Relaxed surfaces of BaCa2Ti2O7 (I4/mmm)

Miller indices refer to the conventional cell with roughly a = 4.0 Å, c = 19.9 Å. A slab's termination, or an adsorbate's site, needn't be the most stable one. Unless it was free, the lattice is the bulk crystal's, which may come from another functional.

A (001) slab (2 Ba, 4 Ca, 14 O and 4 Ti atoms), relaxed in r2SCAN+rVV10 with the first 10 atoms held:
24
Lattice="3.9022 0 0 0 3.9022 0 0 0 33.4504" pbc="T T F"
Ti 0 0 13.611
O 1.951 0 13.616
O 0 1.951 13.616
O 0 0 15.689
Ba 1.951 1.951 15.689
Ti 0 0 17.767
O 1.951 0 17.762
O 0 1.951 17.762
Ca 1.951 1.951 19.35
O 0 0 19.658
O 1.951 0 7.943
O 0 1.951 7.943
Ti 1.951 1.951 8.058
Ca 0 0 9.405
O 1.951 1.951 9.849
O 0 0 11.72
Ca 1.951 1.951 12.068
O 1.951 1.951 21.589
Ca 0 0 21.875
O 1.951 0 23.511
O 0 1.951 23.511
Ti 1.951 1.951 23.515
Ba 0 0 25.515
O 1.951 1.951 25.507

A (110) slab (4 Ba, 8 Ca, 28 O and 8 Ti atoms), relaxed in r2SCAN+rVV10 with the first 20 atoms held:
48
Lattice="5.5186 0 0 -2.7593 9.8616 0 0 0 26.8372" pbc="T T F"
O 0 0 12.039
Ba 2.759 0 12.039
Ti 0 2.078 12.039
Ca 2.759 3.661 12.039
O 0 3.969 12.039
O 2.759 5.893 12.039
Ca 0 6.201 12.039
Ti 2.759 7.783 12.039
O 1.38 2.073 13.419
O 4.139 2.073 13.419
O -1.38 7.789 13.419
O 1.38 7.789 13.419
Ba 0 0 14.798
O 2.759 0 14.798
Ti 2.759 2.078 14.798
Ca 0 3.661 14.798
O 2.759 3.969 14.798
O 0 5.893 14.798
Ca 2.759 6.201 14.798
Ti 0 7.783 14.798
O 1.108 2.221 8.211
O 1.651 7.641 8.211
O 2.759 0 9.123
Ba 0 0 9.151
Ti 2.506 2.058 9.262
Ti 0.253 7.804 9.262
O 3.031 3.868 9.354
O -0.272 5.993 9.354
Ca -0.135 3.748 9.457
Ca 2.894 6.114 9.457
O 4.319 1.962 10.554
O -1.56 7.899 10.554
O 1.527 2.086 10.797
O 1.233 7.775 10.797
O 4.286 2.086 16.04
O -1.527 7.775 16.04
O 1.56 1.962 16.283
O 1.2 7.899 16.283
Ca 2.624 3.748 17.38
Ca 0.135 6.114 17.38
O 0.272 3.868 17.483
O 2.488 5.993 17.483
Ti -0.253 2.058 17.575
Ti 3.012 7.804 17.575
O 0 0 17.714
Ba 2.759 0 17.686
O 3.867 2.221 18.626
O -1.108 7.641 18.626

A (101) slab (6 Ba, 12 Ca, 42 O and 12 Ti atoms), relaxed in r2SCAN+rVV10 with the first 26 atoms held:
72
Lattice="7.8045 0 0 -1.9511 10.0527 0 0 0 27.2841" pbc="T T F"
O 0 8.917 11.728
O 3.902 8.917 11.728
O 0 0.897 12.13
Ti 1.951 0.903 12.131
O 3.902 0.897 12.13
Ti 5.853 0.903 12.131
O 1.951 2.757 12.498
O 5.853 2.757 12.498
Ca 1.951 4.947 12.932
Ca 5.853 4.947 12.932
O 0 6.505 13.24
O 3.902 6.505 13.24
Ba 1.951 8.538 13.642
Ba 5.853 8.538 13.642
O 1.951 0.519 14.044
O 5.853 0.519 14.044
Ca 0 2.076 14.353
Ca 3.902 2.076 14.353
O 0 4.266 14.786
O 3.902 4.266 14.786
Ti 0 6.121 15.153
O 1.951 6.126 15.154
Ti 3.902 6.121 15.153
O 5.853 6.126 15.154
O 0 8.159 15.556
O 3.902 8.159 15.556
O -0.037 10.022 7.882
O -0.174 1.708 8.193
O 4.011 1.728 8.18
Ti 2.027 1.658 8.356
Ti 5.859 2.007 8.574
O 1.907 3.482 9.025
O 5.861 3.596 9.322
Ca 5.806 5.763 9.409
O -0.037 7.092 9.429
O 3.93 7.209 9.396
Ca 1.946 5.6 9.466
Ba 1.878 9.221 9.613
Ba 5.926 9.281 9.624
O 5.826 1.053 10.126
O 1.979 1.197 10.192
Ca 0.145 2.911 10.587
Ca 3.785 2.912 10.628
O 3.786 5.065 11.027
O 0.154 5.027 11.122
Ti 0.007 6.95 11.31
O 1.952 7.021 11.345
Ti 3.879 7.012 11.3
O 5.852 6.882 11.373
O 3.901 0.002 15.939
O 0.001 0.141 15.911
Ti 1.974 0.012 15.985
Ti 5.846 0.074 15.975
O 5.699 1.996 16.162
O 2.067 1.958 16.257
Ca 2.068 4.111 16.656
Ca 5.708 4.113 16.697
O 3.874 5.827 17.093
O 0.027 5.97 17.158
Ba 5.78 7.794 17.66
Ba 2.024 7.855 17.671
Ca 3.907 1.424 17.818
Ca 0.048 1.26 17.875
O -0.028 9.867 17.888
O 3.939 9.984 17.855
O -0.007 3.427 17.963
O 3.946 3.541 18.259
Ti -0.006 5.016 18.71
Ti 3.827 5.365 18.928
O 1.843 5.295 19.104
O 6.027 5.316 19.091
O 3.939 7.054 19.403

A (100) slab (6 Ba, 12 Ca, 42 O and 12 Ti atoms), relaxed in r2SCAN+rVV10:
72
Lattice="3.9022 0 0 0 19.7231 0 0 0 25.5556" pbc="T T F"
Ba 0 0 7.839
O 1.951 2.145 7.821
O 1.951 17.578 7.821
O 1.951 7.847 7.93
O 0 9.862 7.925
O 1.951 11.876 7.93
Ti 0 7.883 8.07
Ti 0 11.841 8.07
Ca 0 3.797 8.207
O 0 5.967 8.226
O 0 13.756 8.226
Ca 0 15.926 8.207
O 1.951 0 9.66
Ti 1.951 2.062 9.707
Ti 1.951 17.661 9.707
O 0 2.027 9.794
O 1.951 3.971 9.797
Ca 1.951 6.243 9.787
Ca 1.951 13.481 9.787
O 1.951 15.752 9.797
O 0 17.696 9.794
O 0 7.922 9.915
Ba 1.951 9.862 9.878
O 0 11.801 9.915
Ba 0 0 11.748
O 1.951 2.058 11.738
O 1.951 17.665 11.738
Ca 0 3.667 11.828
Ca 0 16.057 11.828
O 0 5.91 11.853
Ti 0 7.805 11.902
O 1.951 7.798 11.853
O 0 9.862 11.92
Ti 0 11.918 11.902
O 1.951 11.925 11.853
O 0 13.813 11.853
O 1.951 0 13.636
O 0 2.064 13.702
Ti 1.951 2.056 13.653
O 1.951 3.951 13.703
Ca 1.951 6.195 13.728
Ca 1.951 13.528 13.728
O 1.951 15.772 13.703
O 0 17.659 13.702
Ti 1.951 17.667 13.653
O 0 7.803 13.818
Ba 1.951 9.862 13.808
O 0 11.92 13.818
O 1.951 1.94 15.641
O 1.951 17.783 15.641
Ba 0 0 15.678
Ca 0 3.619 15.768
O 0 5.89 15.759
Ti 0 7.8 15.849
O 1.951 7.835 15.762
Ti 0 11.923 15.849
O 1.951 11.888 15.762
O 0 13.833 15.759
Ca 0 16.104 15.768
O 0 9.862 15.896
O 1.951 3.894 17.33
Ca 1.951 6.065 17.349
Ca 1.951 13.659 17.349
O 1.951 15.829 17.33
Ti 1.951 1.979 17.486
Ti 1.951 17.744 17.486
O 1.951 0 17.63
O 0 2.015 17.625
O 0 17.709 17.625
O 0 7.717 17.735
Ba 1.951 9.862 17.716
O 0 12.007 17.735

A (001) slab (4 Ba, 8 Ca, 28 O and 8 Ti atoms), relaxed in r2SCAN+rVV10:
48
Lattice="3.9022 0 0 0 7.8045 0 0 0 33.5992" pbc="T T F"
O 0.092 3.831 7.79
O 0.144 7.79 7.856
Ca 1.795 1.871 8.174
Ca 1.811 5.97 8.183
Ti 3.855 3.893 9.586
O 3.887 1.942 9.728
O 1.949 3.89 9.7
O 3.883 5.83 9.69
O 1.963 7.793 9.729
Ti 3.851 0.002 9.773
Ba 1.94 1.95 11.833
Ba 1.94 5.83 11.826
O 0.013 7.782 11.755
O 0 3.89 11.892
O 3.9 1.925 13.899
O 1.95 3.891 13.911
Ti 3.892 3.891 13.851
O 3.899 5.846 13.905
O 1.954 7.787 13.892
Ti 3.895 7.795 13.972
Ca 1.938 2.011 15.512
Ca 1.937 5.783 15.49
O 0.009 3.876 15.807
O 0.014 7.784 15.815
O 1.957 1.922 17.741
O 1.958 5.83 17.73
Ca 3.895 3.843 18.037
Ca 3.896 0.072 18.052
O 0.001 1.944 19.637
O 1.951 3.899 19.64
Ti 1.947 5.85 19.574
O 1.951 7.783 19.647
Ti 1.948 1.956 19.695
O 0.002 5.846 19.654
Ba 3.901 0.013 21.707
O 1.951 1.946 21.656
Ba 3.901 3.89 21.725
O 1.951 5.821 21.787
O 0 5.874 23.818
Ti 1.951 5.906 23.768
O 1.951 7.797 23.789
O 3.901 1.944 23.853
O 1.951 3.878 23.873
Ti 1.951 1.98 23.962
Ca 0.003 0.04 25.363
Ca 0.002 4.163 25.377
O 1.948 5.779 25.689
O 1.948 1.744 25.752

A (001) slab (3 Ba, 6 Ca, 21 O and 6 Ti atoms), relaxed in r2SCAN+rVV10 with the first 12 atoms held:
36
Lattice="3.9022 0 0 0 3.9022 0 0 0 43.312" pbc="T T F"
Ti 0 0 17.767
O 1.951 0 17.762
O 0 1.951 17.762
Ca 1.951 1.951 19.35
O 0 0 19.658
O 1.951 1.951 21.582
Ca 0 0 21.89
O 1.951 0 23.478
O 0 1.951 23.478
Ti 1.951 1.951 23.472
Ba 0 0 25.55
O 1.951 1.951 25.55
O 1.951 0 7.938
O 0 1.951 7.938
Ti 1.951 1.951 8.054
Ca 0 0 9.398
O 1.951 1.951 9.845
O 0 0 11.711
Ca 1.951 1.951 12.065
Ti 0 0 13.598
O 1.951 0 13.616
O 0 1.951 13.616
O 0 0 15.689
Ba 1.951 1.951 15.695
O 1.951 0 27.622
O 0 1.951 27.622
Ti 1.951 1.951 27.626
Ca 0 0 29.219
O 1.951 1.951 29.518
O 0 0 31.454
Ca 1.951 1.951 31.737
Ti 0 0 33.38
O 1.951 0 33.374
O 0 1.951 33.374
O 0 0 35.371
Ba 1.951 1.951 35.378

A (001) slab (6 Ba, 12 Ca, 42 O and 12 Ti atoms), relaxed in r2SCAN+rVV10 with the first 28 atoms held:
72
Lattice="3.9022 0 0 0 7.8045 0 0 0 43.4607" pbc="T T F"
O 0 0 15.838
O 0 3.902 15.838
O 1.951 1.951 17.762
O 1.951 5.853 17.762
Ca 0 0 18.07
Ca 0 3.902 18.07
O 1.951 0 19.658
O 0 1.951 19.658
Ti 1.951 1.951 19.652
O 1.951 3.902 19.658
O 0 5.853 19.658
Ti 1.951 5.853 19.652
Ba 0 0 21.73
O 1.951 1.951 21.73
Ba 0 3.902 21.73
O 1.951 5.853 21.73
O 1.951 0 23.803
O 0 1.951 23.803
Ti 1.951 1.951 23.809
O 1.951 3.902 23.803
O 0 5.853 23.803
Ti 1.951 5.853 23.809
Ca 0 0 25.391
Ca 0 3.902 25.391
O 1.951 1.951 25.699
O 1.951 5.853 25.699
O 0 0 27.623
O 0 3.902 27.623
O 0.094 3.886 7.82
O 0.14 0 7.885
Ca 1.791 1.868 8.206
Ca 1.797 5.96 8.209
Ti 3.851 3.906 9.618
O 3.88 1.959 9.743
O 1.945 3.904 9.73
O 3.879 5.846 9.732
O 1.958 0.002 9.757
Ti 3.845 0.006 9.8
O 0.008 7.803 11.784
Ba 1.936 1.966 11.858
O 3.898 3.904 11.92
Ba 1.937 5.844 11.857
O 1.948 0 13.917
O 3.896 1.943 13.929
O 1.946 3.903 13.94
Ti 3.891 3.905 13.883
O 3.896 5.862 13.93
Ti 3.893 0.002 13.994
Ca 1.941 2.019 15.529
Ca 1.941 5.79 15.529
Ca 1.95 1.898 27.932
Ca 1.95 5.929 27.932
O 1.951 0.008 29.521
O 0 1.963 29.527
Ti 0.001 3.911 29.468
O 1.951 3.907 29.544
O 0 5.849 29.533
Ti 3.9 0.015 29.577
O 3.902 0.01 31.542
Ba 1.95 1.952 31.612
Ba 1.95 5.882 31.594
O 3.902 3.887 31.673
O 1.95 0.008 33.738
O 1.95 3.938 33.705
Ti 3.901 3.969 33.655
O 3.902 5.861 33.677
Ti 0 0.045 33.847
O 3.902 1.943 33.757
Ca 1.952 5.911 35.248
Ca 1.95 2.226 35.264
O 3.901 3.841 35.576
O 3.901 7.619 35.637

A (211) slab (12 Ba, 24 Ca, 84 O and 24 Ti atoms), relaxed in r2SCAN+rVV10 with the first 54 atoms held:
144
Lattice="10.2403 0 0 -4.461 16.8715 0 0 0 26.2301" pbc="T T F"
O 1.624 3.137 11.194
O -0.606 11.573 11.194
Ba -1.487 6.827 11.377
Ba -3.718 15.263 11.377
O 7.873 2.082 11.559
O 5.642 10.517 11.559
Ca 5.228 5.895 11.699
Ca 2.997 14.331 11.699
O 3.078 5.327 11.896
O 0.848 13.763 11.896
O 2.368 0.626 12.063
Ti 1.258 4.845 12.063
O 0.137 9.062 12.063
Ti -0.973 13.281 12.063
O -0.744 4.316 12.246
O -2.974 12.752 12.246
Ti 7.495 3.787 12.429
O 6.386 8.006 12.429
Ti 5.265 12.223 12.429
O 4.155 16.442 12.429
O 5.675 3.306 12.596
O 3.444 11.741 12.596
Ca 3.525 2.737 12.792
Ca 1.295 11.173 12.792
O 0.881 6.551 12.932
O -1.35 14.987 12.932
Ba 0 1.805 13.115
Ba -2.231 10.241 13.115
O 7.129 5.495 13.298
O 4.899 13.931 13.298
Ca 6.715 0.873 13.438
Ca 4.484 9.309 13.438
O 4.566 0.305 13.634
O 2.335 8.74 13.634
O 1.624 4.04 13.802
Ti 0.514 8.259 13.801
O -0.606 12.475 13.802
Ti -1.716 16.695 13.801
O -1.487 7.73 13.984
O -3.718 16.166 13.984
O 7.873 2.984 14.167
Ti 6.752 7.201 14.167
O 5.642 11.42 14.167
Ti 4.521 15.636 14.167
O 4.931 6.719 14.334
O 2.701 15.155 14.334
Ca 2.782 6.151 14.531
Ca 0.551 14.587 14.531
O 2.368 1.529 14.671
O 0.137 9.964 14.671
Ba -0.744 5.219 14.853
Ba -2.974 13.655 14.853
O 8.616 0.473 15.036
O 6.386 8.909 15.036
Ba 0.332 0.009 7.758
O -2.91 14.53 7.877
O 7.142 3.825 8.111
O 2.188 6.33 8.139
O 0.226 14.794 8.106
O 4.605 12.038 8.184
O 4.36 15.261 8.224
Ca 2.188 15.808 8.527
O -1.256 5.867 8.567
O 1.632 2.358 8.677
Ca 4.383 7.384 8.703
O -0.562 10.936 8.673
Ti -1.445 15.019 8.714
Ti 0.485 6.564 8.757
Ti 4.293 13.568 8.939
O 7.636 1.048 9
Ti 6.927 5.332 8.962
O 5.511 9.47 8.992
O 5 5.163 9.145
Ba -3.037 11.68 9.152
Ca 2.872 4.434 9.415
O -1.832 16.673 9.435
Ba -0.706 3.354 9.481
O 0.344 8.164 9.51
Ca 0.628 12.73 9.488
O 2.583 13.683 9.48
Ca 6.069 2.634 9.751
O 6.551 7.121 9.751
Ca 3.826 10.673 10.012
Ti -0.196 9.987 10.118
Ti 2.255 1.582 10.192
O 10.06 0.657 10.281
O 3.96 2.16 10.311
O 0.853 5.575 10.273
O -1.365 14.038 10.266
O 1.634 10.477 10.37
Ti 6.227 8.827 10.522
O -2.223 9.421 10.473
Ti 8.224 0.526 10.65
O 7.213 4.594 10.65
O 4.984 13.253 10.667
O 4.142 8.162 10.812
O 2.095 16.358 10.803
Ca 2.015 7.927 11.265
Ca -0.093 16.209 11.333
Ca 3.642 12.709 14.897
Ca 5.994 4.119 14.965
O 3.868 3.884 15.418
O 1.454 12.56 15.427
O 0.797 7.452 15.58
Ti -0.214 11.52 15.58
O -1.435 15.664 15.563
Ti 1.782 3.219 15.708
O -0.007 2.625 15.757
O 6.376 1.569 15.86
O 4.05 9.886 15.919
O -2.051 11.389 15.949
O 7.157 6.471 15.957
Ti 5.754 10.464 16.038
O 4.914 14.879 15.964
Ti 8.206 2.059 16.112
Ca 4.184 1.373 16.218
O 1.459 4.925 16.479
Ca 1.941 9.412 16.479
O 7.665 3.882 16.72
Ba -1.525 8.692 16.75
O 0.965 15.234 16.75
Ca 2.921 16.188 16.742
Ca 5.137 7.612 16.815
O 5.381 12.244 16.795
Ba 0.806 0.366 17.078
O 3.01 6.883 17.085
O 2.499 2.576 17.238
O 0.374 10.998 17.23
Ti 1.083 6.714 17.268
Ti -0.744 15.35 17.291
Ca 3.627 4.662 17.527
Ti 7.525 5.482 17.473
Ti 4.994 13.899 17.516
O 8.572 1.11 17.557
O 6.378 9.688 17.553
O -0.975 6.179 17.663
Ca 1.36 13.11 17.703
O 3.405 0.008 18.046
O -0.811 13.657 18.006
O 5.822 5.716 18.091
O 0.868 8.221 18.119
O 3.323 14.123 18.124
O -3.781 14.387 18.353
Ba -2.563 12.037 18.472

A (215) slab (7 Ba, 14 Ca, 49 O and 14 Ti atoms), relaxed in r2SCAN+rVV10 with the first 31 atoms held:
84
Lattice="8.7257 0 0 -4.3628 10.7836 0 0 0 26.9911" pbc="T T F"
Ca 2.618 9.554 11.785
Ti 0.873 0.571 11.942
O 5.235 0.576 11.94
Ba 3.49 2.824 11.9
O 1.745 5.073 11.859
Ti 6.108 5.078 11.857
Ca 0 6.878 12.014
O 7.853 0.929 12.738
O 6.108 3.177 12.698
O 4.363 5.426 12.657
O 2.618 7.513 12.688
O -3.49 9.625 12.707
Ca -0.873 10.26 13.381
O 1.745 1.282 13.536
Ti 6.108 1.277 13.538
Ba 0 3.53 13.496
O -1.745 5.779 13.455
Ti 2.618 5.784 13.453
Ca 5.235 7.584 13.61
O 4.363 1.635 14.334
O 2.618 3.883 14.293
O 0.873 6.132 14.253
O -0.873 8.219 14.284
O 1.745 10.331 14.303
Ca 0 0.182 14.977
Ti -0.873 6.49 15.049
Ti 2.618 1.983 15.134
O 6.981 1.988 15.132
Ba 5.235 4.236 15.091
O 3.49 6.485 15.051
Ca 1.745 8.29 15.206
O 5.341 4.222 7.644
O 8.01 0.413 7.9
Ba 1.692 0.991 8.298
O -3.416 9.052 8.398
O -0.182 3.687 8.729
Ti 3.731 9.682 8.844
Ti 4.275 3.608 8.855
Ca -1.766 5.328 8.888
O -0.844 9.861 8.882
Ca 0.803 8.23 9.003
O 2.593 4.295 9.276
O 4.281 1.826 9.365
O 2.921 8.062 9.541
O 0.361 6.177 9.654
O 1.718 10.312 9.653
Ba 7.077 1.945 10.006
Ti 0.781 4.345 10.052
Ti 0.032 10.696 10.218
O 5.171 4.402 10.258
Ca -2.403 8.932 10.406
O 4.38 10.506 10.443
Ca 3.427 6.231 10.547
O 0.864 2.441 11.041
O -0.966 4.623 11.144
O -2.67 6.806 11.113
O 2.611 0.309 11.205
O -0.065 8.937 11.253
O 0.934 2.446 15.91
O -2.655 6.828 15.852
O 4.239 8.925 15.913
O -0.896 4.749 16.029
O 2.67 0.321 16.116
Ca 5.281 0.84 16.402
Ca -1.929 8.938 16.492
Ba 1.737 4.969 16.629
O -0.066 7.39 16.725
O 3.526 2.762 16.754
Ti 4.432 7.151 16.775
Ti -0.791 2.66 16.917
O 8.313 0.895 17.443
O 2.615 7.446 17.624
O 6.121 2.814 17.729
O 4.471 5.287 17.691
O 1.221 9.822 17.743
Ca 3.575 9.627 18.041
Ca 1.762 1.801 18.1
Ti 0.934 8.051 18.131
O 5.347 8.067 18.091
O 0.146 3.482 18.222
Ti 4.437 3.478 18.165
Ba -1.57 5.727 18.483
O 3.393 2.822 19.38
O 0.111 7.396 19.496

A (211) slab (6 Ba, 12 Ca, 42 O and 12 Ti atoms), relaxed in r2SCAN+rVV10 with the first 27 atoms held:
72
Lattice="8.7257 0 0 2.6177 9.9001 0 0 0 26.0474" pbc="T T F"
Ca 1.745 3.954 11.054
O 6.108 2.372 11.194
Ba 1.745 0.308 11.377
O 8.726 8.143 11.559
Ca 4.363 6.561 11.699
O 4.363 4.338 11.896
O 8.726 2.449 12.063
Ti 4.363 2.455 12.063
O 4.363 0.385 12.246
O 2.618 8.22 12.429
Ti 6.981 8.215 12.429
O 6.981 6.331 12.596
Ca 6.981 4.108 12.792
O 2.618 2.526 12.932
Ba 6.981 0.461 13.115
O 5.235 8.297 13.298
Ca 9.598 6.715 13.438
O 9.598 4.492 13.634
Ti 0.873 2.608 13.801
O 5.235 2.603 13.802
O 0.873 0.538 13.984
Ti 3.49 8.368 14.167
O 7.853 8.374 14.167
O 3.49 6.485 14.334
Ca 3.49 4.262 14.531
O 7.853 2.68 14.671
Ba 3.49 0.615 14.853
Ba 8.696 0.232 7.793
O 2.827 0.814 7.865
O 3.165 3.993 8.116
O 7.03 7.495 8.129
O 3.878 8.077 8.057
Ca 2.724 6.197 8.484
Ti 2.571 2.364 8.638
O 6.845 2.079 8.694
Ti 5.447 7.611 8.854
O 9.797 7.85 8.968
Ba 5.203 0.124 9.419
O 0.883 2.343 9.367
O 4.905 5.991 9.44
Ca 5.269 3.839 9.457
Ca 8.019 6.46 9.912
O 3.548 2.254 10.201
Ti 7.781 2.456 10.234
O 7.767 4.287 10.247
O 8.032 0.088 10.348
O 5.95 8.215 10.578
O 2.052 6.201 10.712
Ti 10.35 8.157 10.709
O 10.499 8.456 14.912
Ca 6.262 6.843 15.011
O 5.897 4.713 15.353
O 1.785 2.716 15.51
O 6.207 0.656 15.729
Ti 6.08 2.579 15.725
O 8.857 6.55 15.802
O 4.37 8.542 15.891
Ti 8.86 8.434 16.094
Ca 8.666 4.337 16.247
O 4.38 2.629 16.511
O 6.986 8.426 16.725
Ca 2.679 6.91 16.763
O 2.953 4.69 17.008
Ba 8.538 0.866 17.065
Ti 2.5 2.86 17.215
O 6.934 3.144 17.214
Ti 5.364 8.696 17.444
Ca 5.187 4.733 17.527
O 9.921 8.502 17.494
O 2.47 0.633 17.645
O 0.995 3.092 18.035
O 4.741 7.091 18.044

A (217) slab (7 Ba, 14 Ca, 49 O and 14 Ti atoms), relaxed in r2SCAN+rVV10 with the first 35 atoms held:
84
Lattice="8.7257 0 0 0.8726 11.5999 0 0 0 27.3976" pbc="T T F"
O 7.853 1.914 11.823
Ca 5.235 8.626 11.771
Ti 2.618 6.821 11.863
O 6.981 6.816 11.866
O 1.745 11.442 12.08
Ba 8.726 4.595 12.215
O 7.853 9.347 12.351
O 1.745 2.373 12.565
Ti 6.108 2.368 12.568
O 0.873 7.276 12.607
Ca 3.49 0.563 12.659
O 2.618 5.054 12.957
O 4.363 2.832 13.307
O 3.49 7.735 13.349
Ti 7.853 7.74 13.346
Ca 1.745 9.545 13.255
O 6.108 0.761 13.563
Ba 5.235 5.513 13.699
O 4.363 10.266 13.834
O 6.981 3.292 14.048
Ca 8.726 1.482 14.143
Ti 2.618 3.287 14.051
O 6.108 8.194 14.091
O 7.853 5.973 14.441
Ca 6.981 10.463 14.738
O 0.873 3.751 14.79
Ti 4.363 8.659 14.83
O 8.726 8.654 14.833
O 2.618 1.68 15.047
Ba 1.745 6.432 15.182
O 0.873 11.185 15.318
O 3.49 4.211 15.532
Ti 7.853 4.206 15.535
Ca 5.235 2.401 15.626
O 2.618 9.113 15.575
O 2.42 4.882 8.127
O 5.195 0.919 8.354
O 1.227 7.328 8.466
Ca 3.693 6.755 8.727
Ti 0.99 5.607 8.816
Ba 6.909 2.832 9.044
O 5.188 4.983 9.001
O 7.878 5.562 9.514
O 5.849 7.64 9.522
O 8.612 0.413 9.723
Ti 4.322 0.485 9.769
O 0.687 3.177 9.966
O 2.611 1.111 10.144
Ti 6.135 6.002 10.148
Ca 2.534 10.513 10.092
Ca 8.716 7.782 10.405
Ba 3.398 3.76 10.483
O 1.679 5.852 10.537
O 4.893 10.444 10.537
Ti 0.787 1.603 10.811
O 2.418 8.506 10.974
O 5.275 1.314 11.104
O 4.292 6.381 11.173
Ca 8.087 11.39 11.422
O 6.096 3.969 11.522
Ca 3.323 11.262 15.877
O 4.35 7.084 16.012
O 6.187 4.648 16.255
O 5.197 9.75 16.366
Ti 0.978 9.526 16.464
Ba 6.947 7.343 16.605
O 8.178 2.683 16.782
Ca 1.829 3.315 16.888
O 5.657 0.638 16.96
O 8.734 5.244 17.002
Ti 4.396 5.035 17.244
O 7.895 9.921 17.239
Ca 7.961 0.545 17.313
O 1.006 7.83 17.624
O 1.873 10.63 17.629
Ti 6.208 10.58 17.659
O 4.631 3.42 17.892
O 2.566 5.362 17.982
Ti 0.904 6.093 18.336
Ba 3.7 8.334 18.332
O 5.395 6.056 18.387
Ca 6.926 4.36 18.529
O 5.385 10.132 19.11
O 8.599 5.534 19.616

A (103) slab (8 Ba, 16 Ca, 56 O and 16 Ti atoms), relaxed in r2SCAN+rVV10 with the first 38 atoms held:
96
Lattice="7.8045 0 0 -1.9511 11.4679 0 0 0 29.2226" pbc="T T F"
Ti 0 8.276 12.316
O 1.951 8.271 12.314
Ti 3.902 8.276 12.316
O 5.853 8.271 12.314
O 0 1.084 12.586
O 3.902 1.084 12.586
Ba 1.951 5.493 12.933
Ba 5.853 5.493 12.933
O 0 9.901 13.281
O 3.902 9.901 13.281
Ti 0 2.71 13.551
O 1.951 2.714 13.553
Ti 3.902 2.71 13.551
O 5.853 2.714 13.553
O 0 7.275 13.991
O 3.902 7.275 13.991
Ca 1.951 0.353 14.421
Ca 5.853 0.353 14.421
O 0 4.497 14.611
O 3.902 4.497 14.611
Ca 1.951 8.641 14.802
Ca 5.853 8.641 14.802
O 0 1.718 15.231
O 3.902 1.718 15.231
Ti 0 6.284 15.672
O 1.951 6.279 15.669
Ti 3.902 6.284 15.672
O 5.853 6.279 15.669
O 1.951 10.56 15.941
O 5.853 10.56 15.941
Ba 1.951 3.501 16.289
Ba 5.853 3.501 16.289
O 0 7.91 16.637
O 3.902 7.91 16.637
Ti 0 0.718 16.906
O 1.951 0.723 16.909
Ti 3.902 0.718 16.906
O 5.853 0.723 16.909
O 1.948 0.385 7.942
O -0.006 8.614 7.87
Ca -0.008 1.211 8.143
Ca 3.896 1.233 8.16
O 5.635 10.286 8.547
O 0.009 5.551 8.568
O 3.895 5.653 8.574
O 2.153 10.285 8.552
Ti 0.001 10.112 8.674
Ti 3.896 10.466 9.133
Ba 1.898 7.193 9.242
Ba 5.911 7.173 9.237
O 5.844 0.791 9.304
O 0.168 2.742 9.571
O 3.751 2.804 9.551
Ti 0.023 4.538 9.995
Ti 3.887 4.611 9.995
O 5.855 4.623 10.295
O 1.95 4.745 10.37
O -0.001 9.83 10.541
O 3.899 9.663 10.723
Ca 5.838 2.432 11.083
Ca 1.966 2.525 11.148
O -0.013 6.81 11.151
O 3.917 6.765 11.182
Ca 1.906 10.525 11.765
Ca 5.897 10.527 11.767
O -0.001 3.756 11.982
O 3.904 3.751 11.984
O -0.002 5.242 17.239
O 3.903 5.238 17.24
Ca 0.046 9.937 17.457
Ca 3.858 9.935 17.455
O -0.015 2.228 18.041
O 3.915 2.184 18.072
Ca 1.936 6.469 18.075
Ca 5.868 6.561 18.14
O 5.857 10.798 18.5
O 1.952 10.631 18.682
O 1.953 4.249 18.852
O 5.851 4.37 18.928
Ti 0.016 4.383 19.227
Ti 3.88 4.455 19.227
O 0.152 6.189 19.671
O 3.735 6.252 19.652
O 5.863 8.203 19.918
Ba 2.004 1.8 19.981
Ba 5.796 1.821 19.986
Ti 5.86 9.995 20.089
Ti 1.95 10.35 20.549
O 0.007 3.34 20.649
O 3.893 3.443 20.654
O -0.202 10.176 20.671
O 4.121 10.175 20.676
Ca 0.006 7.76 21.063
Ca 3.911 7.782 21.08
O 1.954 8.608 21.281
O 3.909 0.38 21.353
